Relaxed structures from a DFT study of Pt at the (10-12)[1-210] symmetric tilt grain boundary in hcp Ru

They can include metastable forms and reference structures, such as a clean host or a free molecule. Learned potentials proposed many of the starting structures, and made any amorphous part.

A periodic cell (1 Pt and 127 Ru atoms), relaxed in r2SCAN with the first 24 atoms held:
128
Lattice="5.4082 6.3328 0 -5.4082 6.3328 0 0 0 25.3881" pbc="T T T"
Ru 0 1.257 0
Ru -2.704 3.847 0
Ru 0 3.847 0
Ru 2.704 3.847 0
Ru -2.704 7.59 0
Ru 0 7.59 0
Ru 2.704 7.59 0
Ru 0 10.18 0
Ru -4.056 5.699 1.309
Ru -1.352 5.699 1.309
Ru 1.352 5.699 1.309
Ru 4.056 5.699 1.309
Ru -1.352 2.967 1.952
Ru 1.352 2.968 1.952
Ru -1.352 9.3 1.952
Ru 1.352 9.3 1.952
Ru -1.352 2.967 23.436
Ru 1.352 2.968 23.436
Ru -1.352 9.3 23.436
Ru 1.352 9.3 23.436
Ru -4.056 5.699 24.079
Ru -1.352 5.699 24.079
Ru 1.352 5.699 24.079
Ru 4.056 5.699 24.079
Ru 0 0.975 2.915
Ru -2.704 7.306 2.918
Ru 0.001 7.306 2.918
Ru 2.705 7.307 2.915
Ru -2.704 4.728 3.441
Ru 0.001 4.728 3.441
Ru 2.704 4.727 3.44
Ru 0.001 11.06 3.44
Ru -1.352 2.736 4.528
Ru 1.351 2.737 4.528
Ru -1.352 9.068 4.529
Ru 1.352 9.07 4.528
Ru -4.056 6.478 5.025
Ru -1.351 6.478 5.02
Ru 1.353 6.478 5.025
Ru 4.057 6.479 5.021
Ru -2.704 4.466 6.072
Ru 0.002 4.466 6.071
Ru 2.706 4.462 6.065
Ru -0.001 10.795 6.065
Ru 0.001 1.87 6.614
Ru -2.703 8.199 6.613
Ru 0.002 8.199 6.613
Ru 2.706 8.202 6.613
Ru -4.043 6.197 7.672
Ru -1.351 6.185 7.668
Ru 1.341 6.197 7.672
Ru 4.058 6.19 7.658
Ru -1.35 9.94 8.13
Ru -1.35 3.597 8.161
Ru 1.353 3.6 8.161
Ru 1.355 9.933 8.161
Ru -2.711 7.921 9.234
Ru 0.01 7.921 9.234
Ru 0.003 1.61 9.251
Ru 2.704 7.943 9.251
Ru 2.693 5.387 9.737
Ru 0.014 11.721 9.737
Ru -2.697 5.351 9.775
Ru -0.005 5.352 9.775
Ru -1.351 3.353 10.743
Ru 1.345 3.367 10.746
Ru 1.361 9.7 10.746
Pt -1.351 9.72 10.751
Ru -4.058 6.941 11.392
Ru -1.349 6.946 11.409
Ru 1.359 6.942 11.392
Ru 4.059 6.948 11.392
Ru 0.009 2.47 12.695
Ru -2.7 5.059 12.694
Ru 0.002 5.058 12.694
Ru 2.701 5.065 12.744
Ru -2.732 8.795 12.715
Ru 0.034 8.795 12.715
Ru 2.701 8.803 12.695
Ru 0.009 11.398 12.743
Ru -4.054 6.95 14.005
Ru -1.35 6.953 14.018
Ru 1.354 6.95 14.005
Ru 4.059 6.964 14.016
Ru -1.35 3.347 14.648
Ru 1.351 3.346 14.661
Ru -1.35 9.672 14.653
Ru 1.358 9.68 14.661
Ru -2.701 5.345 15.622
Ru 0.001 5.345 15.622
Ru 2.708 5.34 15.62
Ru 0 11.673 15.619
Ru 0.001 1.593 16.146
Ru -2.703 7.927 16.145
Ru 0.002 7.926 16.146
Ru 2.707 7.926 16.146
Ru -1.351 3.587 17.23
Ru 1.353 3.586 17.233
Ru -1.351 9.92 17.229
Ru 1.354 9.919 17.233
Ru -4.055 6.178 17.724
Ru -1.351 6.178 17.723
Ru 1.354 6.178 17.724
Ru 4.058 6.178 17.724
Ru 0.001 1.858 18.776
Ru -2.702 8.19 18.776
Ru 0.001 8.19 18.776
Ru 2.706 8.19 18.776
Ru -2.703 4.458 19.315
Ru 0.001 4.458 19.315
Ru 2.705 4.458 19.316
Ru 0 10.79 19.316
Ru -4.055 6.47 20.366
Ru -1.351 6.47 20.366
Ru 1.353 6.469 20.366
Ru 4.057 6.47 20.366
Ru -1.351 2.73 20.86
Ru 1.353 2.73 20.86
Ru -1.351 9.063 20.86
Ru 1.353 9.063 20.86
Ru -2.704 4.722 21.947
Ru 0.001 4.722 21.947
Ru 2.705 4.722 21.947
Ru 0.001 11.055 21.947
Ru 0.001 0.971 22.468
Ru -2.704 7.304 22.469
Ru 0 7.303 22.469
Ru 2.704 7.303 22.468

A periodic cell (1 Pt and 127 Ru atoms), relaxed in r2SCAN with the first 24 atoms held:
128
Lattice="5.4082 6.3328 0 -5.4082 6.3328 0 0 0 25.3881" pbc="T T T"
Ru 0 1.257 0
Ru -2.704 3.847 0
Ru 0 3.847 0
Ru 2.704 3.847 0
Ru -2.704 7.59 0
Ru 0 7.59 0
Ru 2.704 7.59 0
Ru 0 10.18 0
Ru -4.056 5.699 1.309
Ru -1.352 5.699 1.309
Ru 1.352 5.699 1.309
Ru 4.056 5.699 1.309
Ru -1.352 2.967 1.952
Ru 1.352 2.968 1.952
Ru -1.352 9.3 1.952
Ru 1.352 9.3 1.952
Ru -1.352 2.967 23.436
Ru 1.352 2.968 23.436
Ru -1.352 9.3 23.436
Ru 1.352 9.3 23.436
Ru -4.056 5.699 24.079
Ru -1.352 5.699 24.079
Ru 1.352 5.699 24.079
Ru 4.056 5.699 24.079
Ru 0.001 0.971 2.918
Ru -2.704 7.304 2.918
Ru 0 7.304 2.918
Ru 2.705 7.304 2.918
Ru -2.704 4.723 3.444
Ru 0.001 4.724 3.443
Ru 2.705 4.724 3.443
Ru 0 11.057 3.443
Ru -1.352 2.733 4.528
Ru 1.352 2.732 4.529
Ru -1.353 9.065 4.529
Ru 1.352 9.066 4.528
Ru -4.056 6.475 5.022
Ru -1.351 6.475 5.022
Ru 1.353 6.477 5.02
Ru 4.057 6.477 5.02
Ru -2.703 4.463 6.072
Ru 0.001 4.461 6.073
Ru 2.705 4.46 6.072
Ru 0.001 10.794 6.073
Ru 0 1.863 6.615
Ru -2.703 8.195 6.618
Ru 0.003 8.195 6.615
Ru 2.705 8.194 6.616
Ru -4.056 6.183 7.664
Ru -1.35 6.183 7.664
Ru 1.354 6.181 7.666
Ru 4.057 6.181 7.666
Ru -1.35 3.594 8.161
Ru 1.352 3.591 8.152
Ru -1.348 9.923 8.151
Ru 1.354 9.927 8.16
Ru 0.002 1.599 9.245
Ru -2.702 7.934 9.25
Ru 0 7.932 9.244
Ru 2.706 7.934 9.245
Ru -2.702 5.354 9.769
Ru -0.003 5.355 9.771
Ru 2.706 5.352 9.775
Ru 0.006 11.689 9.771
Ru -1.356 3.358 10.743
Ru 1.335 3.367 10.711
Ru -1.333 9.7 10.711
Ru 1.358 9.691 10.742
Ru -4.069 6.941 11.372
Ru -1.332 6.941 11.371
Ru 1.356 6.962 11.383
Ru 4.058 6.963 11.383
Ru -0.001 2.478 12.695
Ru -2.701 5.049 12.69
Ru 0.011 5.062 12.693
Ru 2.708 5.106 12.692
Pt -2.701 8.799 12.695
Ru 0.01 8.811 12.695
Ru 2.707 8.807 12.694
Ru -0.005 11.395 12.692
Ru -4.07 6.939 14.016
Ru -1.333 6.94 14.016
Ru 1.356 6.961 14.004
Ru 4.058 6.961 14.004
Ru -1.355 3.359 14.645
Ru 1.359 9.692 14.646
Ru 1.336 3.368 14.677
Ru -1.331 9.701 14.677
Ru -2.702 5.354 15.622
Ru -0.003 5.356 15.619
Ru 2.706 5.352 15.615
Ru 0.007 11.689 15.619
Ru 0.003 1.6 16.142
Ru -2.703 7.934 16.136
Ru 0.001 7.932 16.142
Ru 2.706 7.934 16.141
Ru -1.351 3.593 17.228
Ru 1.351 3.59 17.237
Ru -1.349 9.923 17.237
Ru 1.353 9.926 17.228
Ru -4.056 6.185 17.724
Ru -1.349 6.185 17.724
Ru 1.354 6.183 17.722
Ru 4.057 6.183 17.722
Ru 0 1.862 18.774
Ru -2.703 8.196 18.771
Ru 0.003 8.195 18.774
Ru 2.706 8.193 18.773
Ru -2.703 4.463 19.315
Ru 0.001 4.461 19.313
Ru 2.705 4.461 19.315
Ru 0 10.794 19.314
Ru -4.056 6.473 20.366
Ru -1.351 6.473 20.366
Ru 1.353 6.476 20.367
Ru 4.057 6.476 20.367
Ru -1.351 2.734 20.86
Ru 1.354 2.733 20.859
Ru -1.351 9.065 20.859
Ru 1.353 9.067 20.86
Ru -2.704 4.723 21.945
Ru 0.001 4.724 21.947
Ru 2.705 4.724 21.947
Ru 0.001 11.057 21.947
Ru 0.001 0.971 22.468
Ru -2.704 7.304 22.468
Ru 0 7.304 22.468
Ru 2.705 7.304 22.468

A slab (1 Pt and 127 Ru atoms), relaxed in r2SCAN with the first 24 atoms held:
128
Lattice="5.4082 6.3328 0 -5.4082 6.3328 0 0 0 37.48" pbc="T T F"
Ru -1.355 2.979 18.369
Ru 1.349 2.979 18.369
Ru -1.355 9.312 18.369
Ru 1.349 9.312 18.369
Ru -4.059 5.704 19.002
Ru -1.355 5.704 19.002
Ru 1.349 5.704 19.002
Ru 4.053 5.704 19.002
Ru -0.003 1.263 20.306
Ru -2.707 3.853 20.322
Ru -0.003 3.853 20.322
Ru 2.701 3.853 20.322
Ru -2.707 7.596 20.306
Ru -0.003 7.596 20.306
Ru 2.701 7.596 20.306
Ru -0.003 10.186 20.322
Ru -4.059 5.711 21.623
Ru -1.355 5.711 21.623
Ru 1.349 5.712 21.623
Ru 4.053 5.711 21.623
Ru -1.355 2.977 22.276
Ru 1.349 2.977 22.276
Ru -1.355 9.31 22.276
Ru 1.349 9.31 22.276
Ru -4.058 6.784 6.491
Ru -1.353 6.784 6.491
Ru 1.351 6.784 6.491
Ru 4.055 6.785 6.491
Ru 0 2.438 7.446
Ru -2.703 8.771 7.446
Ru 0.001 8.771 7.446
Ru 2.705 8.771 7.446
Ru -2.705 5.085 7.915
Ru 0 5.085 7.915
Ru 2.704 5.085 7.915
Ru 0 11.418 7.915
Ru -4.057 7.071 8.951
Ru -1.353 7.071 8.951
Ru 1.351 7.071 8.951
Ru 4.056 7.071 8.951
Ru -1.352 3.335 9.515
Ru 1.352 3.335 9.515
Ru -1.352 9.667 9.515
Ru 1.352 9.667 9.515
Ru -2.705 5.329 10.546
Ru -0.001 5.329 10.546
Ru 2.704 5.329 10.546
Ru -0.001 11.662 10.546
Ru -0.001 1.598 11.075
Ru -2.705 7.931 11.075
Ru -0.001 7.93 11.075
Ru 2.703 7.931 11.075
Ru -1.353 3.615 12.14
Ru 1.351 3.615 12.14
Ru -1.353 9.947 12.141
Ru 1.351 9.947 12.14
Ru -4.057 6.197 12.645
Ru -1.353 6.197 12.645
Ru 1.351 6.197 12.645
Ru 4.055 6.197 12.645
Ru -0.002 1.873 13.7
Ru -2.706 8.206 13.7
Ru -0.002 8.206 13.7
Ru 2.702 8.206 13.7
Ru -2.706 4.468 14.235
Ru -0.002 4.468 14.235
Ru 2.702 4.468 14.235
Ru -0.002 10.8 14.235
Ru -4.058 6.483 15.286
Ru -1.354 6.483 15.286
Ru 1.35 6.483 15.286
Ru 4.054 6.483 15.286
Ru -1.354 2.739 15.787
Ru 1.35 2.739 15.787
Ru -1.354 9.072 15.787
Ru 1.35 9.072 15.787
Ru -2.706 4.73 16.862
Ru -0.002 4.73 16.863
Ru 2.702 4.73 16.862
Ru -0.002 11.063 16.862
Ru -0.003 0.981 17.398
Ru -2.707 7.314 17.398
Ru -0.002 7.314 17.398
Ru 2.701 7.314 17.398
Ru -0.004 0.982 23.228
Ru -2.707 7.314 23.232
Ru -0.003 7.314 23.232
Ru 2.702 7.315 23.228
Ru -2.706 4.735 23.764
Ru -0.001 4.735 23.763
Ru 2.702 4.732 23.765
Ru -0.001 11.065 23.765
Ru -1.354 2.745 24.859
Ru 1.349 2.745 24.858
Ru -1.354 9.075 24.86
Ru 1.35 9.078 24.859
Ru -4.059 6.487 25.337
Ru -1.354 6.488 25.327
Ru 1.351 6.487 25.336
Ru 4.054 6.493 25.334
Ru -2.709 4.47 26.392
Ru 0 4.47 26.392
Ru 2.708 4.465 26.398
Ru -0.009 10.798 26.398
Ru -0.004 1.864 26.938
Ru -2.706 8.197 26.944
Ru -0.001 8.197 26.944
Ru 2.705 8.197 26.939
Ru -4.043 6.219 27.98
Ru -1.354 6.209 27.965
Ru 1.337 6.218 27.979
Ru 4.055 6.203 27.972
Ru -1.355 3.607 28.521
Ru 1.352 3.621 28.515
Ru -1.354 9.973 28.517
Ru 1.347 9.954 28.516
Ru -0.004 1.628 29.573
Ru -2.72 7.924 29.552
Ru 0.012 7.924 29.552
Ru 2.703 7.961 29.573
Ru -2.69 5.305 30.032
Ru -0.015 5.306 30.032
Ru 2.698 5.351 30.024
Ru 0.005 11.685 30.025
Ru -1.353 3.323 30.981
Ru 1.343 3.332 30.979
Ru 1.358 9.665 30.979
Pt -1.354 9.641 31.096

A slab (1 Pt and 128 Ru atoms), relaxed in r2SCAN with the first 24 atoms held:
129
Lattice="5.4082 6.3328 0 -5.4082 6.3328 0 0 0 37.48" pbc="T T F"
Ru -1.355 2.979 18.369
Ru 1.349 2.979 18.369
Ru -1.355 9.312 18.369
Ru 1.349 9.312 18.369
Ru -4.059 5.704 19.002
Ru -1.355 5.704 19.002
Ru 1.349 5.704 19.002
Ru 4.053 5.704 19.002
Ru -0.003 1.263 20.306
Ru -2.707 3.853 20.322
Ru -0.003 3.853 20.322
Ru 2.701 3.853 20.322
Ru -2.707 7.596 20.306
Ru -0.003 7.596 20.306
Ru 2.701 7.596 20.306
Ru -0.003 10.186 20.322
Ru -4.059 5.711 21.623
Ru -1.355 5.711 21.623
Ru 1.349 5.712 21.623
Ru 4.053 5.711 21.623
Ru -1.355 2.977 22.276
Ru 1.349 2.977 22.276
Ru -1.355 9.31 22.276
Ru 1.349 9.31 22.276
Pt 1.353 4.134 5.913
Ru -4.058 6.786 6.476
Ru -1.358 6.788 6.476
Ru 1.351 6.78 6.495
Ru 4.059 6.787 6.476
Ru -0.018 2.443 7.432
Ru -2.686 8.777 7.431
Ru -0.002 8.775 7.442
Ru 2.705 8.775 7.442
Ru -2.71 5.09 7.909
Ru -0.026 5.087 7.909
Ru 2.729 5.088 7.91
Ru 0.004 11.422 7.908
Ru -4.057 7.069 8.941
Ru -1.353 7.06 8.956
Ru 1.351 7.087 8.957
Ru 4.055 7.061 8.956
Ru -1.354 3.329 9.519
Ru 1.351 3.325 9.521
Ru -1.352 9.661 9.519
Ru 1.351 9.669 9.513
Ru -2.707 5.333 10.545
Ru -0.002 5.322 10.548
Ru 2.704 5.321 10.548
Ru 0 11.666 10.545
Ru -0.002 1.596 11.069
Ru -2.705 7.929 11.07
Ru -0.001 7.927 11.075
Ru 2.702 7.927 11.075
Ru -1.354 3.611 12.141
Ru 1.35 3.614 12.139
Ru -1.353 9.943 12.141
Ru 1.35 9.951 12.143
Ru -4.058 6.196 12.647
Ru -1.353 6.194 12.645
Ru 4.053 6.194 12.645
Ru 1.35 6.198 12.652
Ru -0.003 1.872 13.699
Ru -2.705 8.204 13.699
Ru -0.002 8.205 13.7
Ru 2.702 8.204 13.7
Ru -2.706 4.466 14.234
Ru -0.002 4.467 14.235
Ru 2.701 4.467 14.235
Ru -0.002 10.798 14.234
Ru -4.059 6.484 15.287
Ru -1.355 6.482 15.285
Ru 1.35 6.482 15.287
Ru 4.054 6.482 15.285
Ru -1.354 2.739 15.786
Ru 1.349 2.739 15.787
Ru -1.355 9.071 15.786
Ru 1.349 9.071 15.787
Ru -2.706 4.729 16.863
Ru -0.002 4.729 16.863
Ru 2.703 4.73 16.863
Ru -0.002 11.062 16.863
Ru -0.003 0.981 17.398
Ru -2.707 7.313 17.398
Ru -0.003 7.313 17.397
Ru 2.701 7.313 17.397
Ru -0.003 0.98 23.232
Ru -2.707 7.313 23.232
Ru -0.003 7.313 23.232
Ru 2.701 7.313 23.232
Ru -2.706 4.73 23.767
Ru -0.002 4.73 23.767
Ru 2.702 4.73 23.767
Ru -0.002 11.063 23.767
Ru -1.355 2.742 24.86
Ru 1.35 2.742 24.86
Ru -1.354 9.075 24.86
Ru 1.35 9.075 24.86
Ru -4.058 6.49 25.331
Ru -1.354 6.49 25.331
Ru 1.35 6.49 25.331
Ru 4.054 6.49 25.331
Ru -2.707 4.472 26.396
Ru -0.002 4.472 26.396
Ru 2.702 4.472 26.396
Ru -0.002 10.804 26.396
Ru -0.002 1.86 26.943
Ru -2.706 8.193 26.943
Ru -0.002 8.193 26.943
Ru 2.702 8.193 26.943
Ru -4.058 6.204 27.969
Ru -1.353 6.204 27.969
Ru 1.351 6.204 27.969
Ru 4.055 6.204 27.969
Ru -1.355 3.608 28.525
Ru 1.349 3.607 28.525
Ru -1.355 9.94 28.525
Ru 1.349 9.94 28.525
Ru -0.002 1.621 29.577
Ru -2.706 7.954 29.576
Ru -0.002 7.954 29.576
Ru 2.702 7.954 29.576
Ru -2.705 5.312 30.031
Ru -0.001 5.312 30.031
Ru 2.703 5.312 30.031
Ru -0.001 11.645 30.031
Ru -1.354 3.325 30.985
Ru 1.35 3.325 30.985
Ru -1.354 9.657 30.985
Ru 1.35 9.657 30.985

A slab (1 Pt and 127 Ru atoms), relaxed in r2SCAN with the first 24 atoms held:
128
Lattice="5.4082 6.3328 0 -5.4082 6.3328 0 0 0 37.48" pbc="T T F"
Ru -1.355 2.979 18.369
Ru 1.349 2.979 18.369
Ru -1.355 9.312 18.369
Ru 1.349 9.312 18.369
Ru -4.059 5.704 19.002
Ru -1.355 5.704 19.002
Ru 1.349 5.704 19.002
Ru 4.053 5.704 19.002
Ru -0.003 1.263 20.306
Ru -2.707 3.853 20.322
Ru -0.003 3.853 20.322
Ru 2.701 3.853 20.322
Ru -2.707 7.596 20.306
Ru -0.003 7.596 20.306
Ru 2.701 7.596 20.306
Ru -0.003 10.186 20.322
Ru -4.059 5.711 21.623
Ru -1.355 5.711 21.623
Ru 1.349 5.712 21.623
Ru 4.053 5.711 21.623
Ru -1.355 2.977 22.276
Ru 1.349 2.977 22.276
Ru -1.355 9.31 22.276
Ru 1.349 9.31 22.276
Ru -4.058 6.784 6.492
Ru -1.353 6.784 6.492
Ru 1.351 6.784 6.492
Ru 4.055 6.784 6.492
Ru 0.001 2.438 7.447
Ru -2.704 8.771 7.447
Ru 0.001 8.771 7.447
Ru 2.704 8.771 7.447
Ru -2.705 5.085 7.915
Ru -0.001 5.085 7.915
Ru 2.704 5.085 7.915
Ru -0.001 11.418 7.915
Ru -4.057 7.071 8.951
Ru -1.353 7.071 8.951
Ru 1.351 7.071 8.951
Ru 4.055 7.071 8.951
Ru -1.352 3.335 9.515
Ru 1.352 3.334 9.516
Ru -1.352 9.667 9.516
Ru 1.352 9.667 9.516
Ru -2.705 5.329 10.546
Ru -0.001 5.329 10.546
Ru 2.703 5.329 10.546
Ru -0.001 11.662 10.546
Ru -0.001 1.598 11.075
Ru -2.705 7.93 11.075
Ru -0.001 7.93 11.075
Ru 2.703 7.931 11.075
Ru -1.353 3.615 12.141
Ru 1.351 3.615 12.141
Ru -1.353 9.947 12.141
Ru 1.351 9.947 12.141
Ru -4.058 6.197 12.646
Ru -1.353 6.197 12.646
Ru 1.351 6.197 12.646
Ru 4.055 6.197 12.646
Ru -0.002 1.873 13.7
Ru -2.706 8.206 13.7
Ru -0.002 8.206 13.7
Ru 2.702 8.206 13.7
Ru -2.706 4.468 14.235
Ru -0.002 4.468 14.235
Ru 2.702 4.468 14.235
Ru -0.002 10.801 14.235
Ru -4.059 6.483 15.286
Ru -1.354 6.483 15.286
Ru 1.35 6.483 15.286
Ru 4.054 6.483 15.286
Ru -1.354 2.739 15.786
Ru 1.35 2.739 15.787
Ru -1.354 9.072 15.787
Ru 1.35 9.072 15.786
Ru -2.706 4.73 16.863
Ru -0.002 4.73 16.863
Ru 2.702 4.73 16.862
Ru -0.002 11.063 16.863
Ru -0.003 0.98 17.398
Ru -2.707 7.313 17.398
Ru -0.003 7.313 17.398
Ru 2.701 7.313 17.398
Ru -0.005 0.98 23.233
Ru -2.707 7.315 23.227
Ru -0.001 7.312 23.233
Ru 2.701 7.313 23.233
Ru -2.706 4.73 23.77
Ru -0.004 4.731 23.766
Ru 2.702 4.732 23.772
Ru -0.001 11.064 23.766
Ru -1.354 2.741 24.86
Ru 1.35 2.744 24.858
Ru -1.355 9.077 24.859
Ru 1.349 9.074 24.86
Ru -4.059 6.491 25.329
Ru -1.353 6.491 25.329
Ru 1.349 6.484 25.332
Ru 4.055 6.484 25.332
Ru -2.707 4.471 26.394
Ru -0.004 4.472 26.397
Ru 2.702 4.466 26.407
Ru -0.001 10.805 26.397
Ru 0.006 1.871 26.946
Ru -2.706 8.194 26.941
Ru -0.009 8.204 26.946
Ru 2.703 8.192 26.943
Ru -4.054 6.205 27.97
Ru -1.356 6.205 27.971
Ru 1.346 6.216 27.959
Ru 4.06 6.216 27.959
Ru -1.351 3.609 28.53
Ru 1.334 3.588 28.512
Ru -1.339 9.921 28.512
Ru 1.345 9.941 28.53
Ru 0.001 1.617 29.588
Ru -0.007 7.949 29.588
Ru -2.707 7.95 29.568
Ru 2.701 7.975 29.56
Ru -2.705 5.307 30.029
Ru -0.017 5.307 30.038
Ru 0.017 11.641 30.038
Pt 2.704 5.35 30.106
Ru -1.347 3.32 30.992
Ru 1.31 3.291 30.991
Ru -1.311 9.624 30.991
Ru 1.346 9.654 30.993

A slab (1 Pt and 127 Ru atoms), relaxed in r2SCAN with the first 24 atoms held:
128
Lattice="5.4082 6.3328 0 -5.4082 6.3328 0 0 0 37.48" pbc="T T F"
Ru -1.355 2.979 18.369
Ru 1.349 2.979 18.369
Ru -1.355 9.312 18.369
Ru 1.349 9.312 18.369
Ru -4.059 5.704 19.002
Ru -1.355 5.704 19.002
Ru 1.349 5.704 19.002
Ru 4.053 5.704 19.002
Ru -0.003 1.263 20.306
Ru -2.707 3.853 20.322
Ru -0.003 3.853 20.322
Ru 2.701 3.853 20.322
Ru -2.707 7.596 20.306
Ru -0.003 7.596 20.306
Ru 2.701 7.596 20.306
Ru -0.003 10.186 20.322
Ru -4.059 5.711 21.623
Ru -1.355 5.711 21.623
Ru 1.349 5.712 21.623
Ru 4.053 5.711 21.623
Ru -1.355 2.977 22.276
Ru 1.349 2.977 22.276
Ru -1.355 9.31 22.276
Ru 1.349 9.31 22.276
Ru -4.069 6.789 6.487
Ru -1.345 6.789 6.487
Ru 1.308 6.826 6.473
Ru 4.095 6.826 6.472
Ru -0.006 2.446 7.441
Ru -2.705 8.739 7.427
Ru 0.006 8.778 7.44
Ru 2.703 8.785 7.453
Pt 2.701 5.018 7.831
Ru -2.707 5.088 7.92
Ru -0.015 5.086 7.901
Ru 0.009 11.419 7.9
Ru -4.06 7.068 8.948
Ru -1.353 7.068 8.948
Ru 1.347 7.09 8.956
Ru 4.055 7.089 8.955
Ru -1.351 3.335 9.516
Ru 1.353 3.332 9.521
Ru -1.357 9.665 9.521
Ru 1.347 9.667 9.516
Ru -2.706 5.33 10.541
Ru 0.002 5.334 10.549
Ru -0.006 11.667 10.548
Ru 2.702 5.352 10.582
Ru 0.004 1.604 11.066
Ru -2.706 7.933 11.076
Ru -0.009 7.937 11.067
Ru 2.702 7.929 11.069
Ru -1.355 3.617 12.141
Ru 1.346 3.616 12.142
Ru -1.351 9.949 12.142
Ru 1.35 9.95 12.141
Ru -4.059 6.198 12.645
Ru -1.355 6.198 12.646
Ru 1.35 6.198 12.651
Ru 4.053 6.197 12.651
Ru -0.004 1.871 13.694
Ru -2.707 8.206 13.7
Ru -0.001 8.204 13.694
Ru 2.701 8.209 13.698
Ru -2.707 4.468 14.235
Ru -0.004 4.469 14.237
Ru 2.701 4.468 14.235
Ru -0.002 10.802 14.237
Ru -4.061 6.486 15.287
Ru -1.354 6.486 15.287
Ru 1.348 6.483 15.287
Ru 4.054 6.484 15.287
Ru -1.356 2.742 15.788
Ru 1.348 2.739 15.785
Ru -1.354 9.072 15.785
Ru 1.349 9.075 15.788
Ru -2.706 4.732 16.865
Ru -0.002 4.731 16.863
Ru 2.702 4.729 16.861
Ru -0.002 11.063 16.863
Ru -0.003 0.981 17.398
Ru -2.707 7.311 17.392
Ru -0.003 7.313 17.398
Ru 2.701 7.314 17.398
Ru -0.003 0.98 23.232
Ru -2.707 7.313 23.231
Ru -0.003 7.313 23.232
Ru 2.701 7.313 23.232
Ru -2.706 4.73 23.767
Ru -0.002 4.73 23.767
Ru 2.702 4.73 23.767
Ru -0.002 11.063 23.767
Ru -1.354 2.742 24.86
Ru 1.35 2.742 24.86
Ru -1.354 9.075 24.86
Ru 1.35 9.075 24.86
Ru -4.058 6.49 25.331
Ru -1.354 6.49 25.331
Ru 1.35 6.49 25.331
Ru 4.054 6.49 25.331
Ru -2.707 4.472 26.396
Ru -0.002 4.471 26.396
Ru 2.702 4.472 26.396
Ru -0.002 10.804 26.396
Ru -0.002 1.86 26.943
Ru -2.706 8.193 26.943
Ru -0.002 8.193 26.943
Ru 2.702 8.193 26.943
Ru -4.057 6.204 27.969
Ru -1.353 6.204 27.969
Ru 1.351 6.204 27.969
Ru 4.055 6.204 27.969
Ru -1.355 3.607 28.525
Ru 1.349 3.607 28.525
Ru -1.355 9.94 28.525
Ru 1.349 9.94 28.525
Ru -0.002 1.621 29.577
Ru -2.706 7.954 29.577
Ru -0.002 7.954 29.577
Ru 2.702 7.954 29.576
Ru -2.705 5.312 30.032
Ru -0.001 5.312 30.032
Ru 2.703 5.312 30.031
Ru -0.001 11.645 30.032
Ru -1.354 3.324 30.986
Ru 1.35 3.324 30.986
Ru -1.354 9.657 30.986
Ru 1.35 9.657 30.986
